Relaxed structures: Fm-3m Pt(111) on I41md NbP(001)

5 cells of Pt(111) on 3 of NbP(001), with [1-21] along [1-10]; the film is strained by +1.7% and −2.2% in the plane and +0.5% along its normal. The learned potential PET-MAD placed the film on the substrate, for up to three pairs of terminations. DFT then relaxed up to 6 Å on each side of the interface, with the rest of the substrate held and the rest of the film rigid, and the same atoms of each slab alone.

The interface (Nb15P15Pt30), relaxed in r2SCAN+rVV10:
60
Lattice="3.3343 3.3343 0 -6.6686 3.3343 0 0 0 40.32" pbc="T T F"
P -1.667 1.659 7.182
P -5.001 4.993 7.182
P -1.667 4.993 7.182
Nb -3.331 3.326 8.065
Nb 0.003 3.326 8.065
Nb -3.331 6.66 8.065
P 0.002 1.66 10.001
P -3.333 4.994 10.001
P 0.002 4.994 10.001
Nb -5 3.328 10.967
Nb -1.666 3.328 10.967
Nb 1.668 3.328 10.967
P 0 0 12.857
P -3.334 3.334 12.857
P 0 3.334 12.857
Nb -1.667 1.667 13.8
Nb 1.667 1.667 13.8
Nb -1.667 5.002 13.8
P -5.006 3.333 15.7
P -1.673 3.337 15.703
P 1.663 3.331 15.703
Nb -3.338 1.671 16.64
Nb -0.005 1.662 16.638
Nb -3.34 4.999 16.651
P -1.667 1.669 18.544
P -5.041 4.951 18.556
P -1.647 5.036 18.557
Nb -0.002 3.336 19.521
Nb 3.271 3.296 19.53
Nb -3.291 3.355 19.53
Pt 1.431 3.597 21.75
Pt -3.293 4.957 21.726
Pt 0.721 0.982 21.77
Pt -3.952 2.22 21.758
Pt -1.336 2.954 21.758
Pt -0.807 1.416 24.088
Pt 1.868 2.077 24.1
Pt -5.473 2.742 24.07
Pt -2.824 3.403 24.102
Pt -0.14 4.064 24.099
Pt -2.311 1.849 26.365
Pt 0.357 2.519 26.376
Pt 3.028 3.187 26.368
Pt -4.317 3.85 26.374
Pt -1.652 4.521 26.358
Pt 0.838 0.981 28.616
Pt -3.83 2.315 28.616
Pt -1.163 2.982 28.616
Pt 1.505 3.649 28.616
Pt -3.163 4.982 28.616
Pt -0.709 1.434 30.874
Pt 1.959 2.101 30.874
Pt -5.376 2.768 30.874
Pt -2.709 3.435 30.874
Pt -0.042 4.102 30.874
Pt -2.257 1.888 33.172
Pt 0.411 2.555 33.172
Pt 3.078 3.222 33.172
Pt -4.257 3.889 33.172
Pt -1.59 4.556 33.172

The strained slab of Fm-3m Pt(111) alone (Pt30), relaxed in r2SCAN+rVV10:
30
Lattice="3.3343 3.3343 0 -6.6686 3.3343 0 0 0 25.6" pbc="T T F"
Pt 0.694 0.902 7.165
Pt -3.974 2.236 7.165
Pt -1.306 2.903 7.165
Pt 1.361 3.57 7.165
Pt -3.307 4.904 7.165
Pt -0.828 1.366 9.443
Pt 1.839 2.033 9.443
Pt -2.829 3.366 9.442
Pt -0.161 4.033 9.443
Pt -2.162 6.034 9.442
Pt -2.348 1.842 11.685
Pt 0.319 2.509 11.685
Pt 2.987 3.176 11.685
Pt -4.348 3.843 11.685
Pt -1.681 4.51 11.685
Pt 0.795 0.98 13.928
Pt -3.873 2.314 13.928
Pt -1.206 2.981 13.928
Pt 1.462 3.648 13.928
Pt -3.206 4.981 13.928
Pt -0.752 1.433 16.186
Pt 1.916 2.1 16.186
Pt -5.42 2.767 16.186
Pt -2.752 3.434 16.186
Pt -0.085 4.101 16.186
Pt -2.3 1.887 18.484
Pt 0.368 2.554 18.484
Pt 3.035 3.221 18.484
Pt -4.3 3.888 18.484
Pt -1.633 4.554 18.484
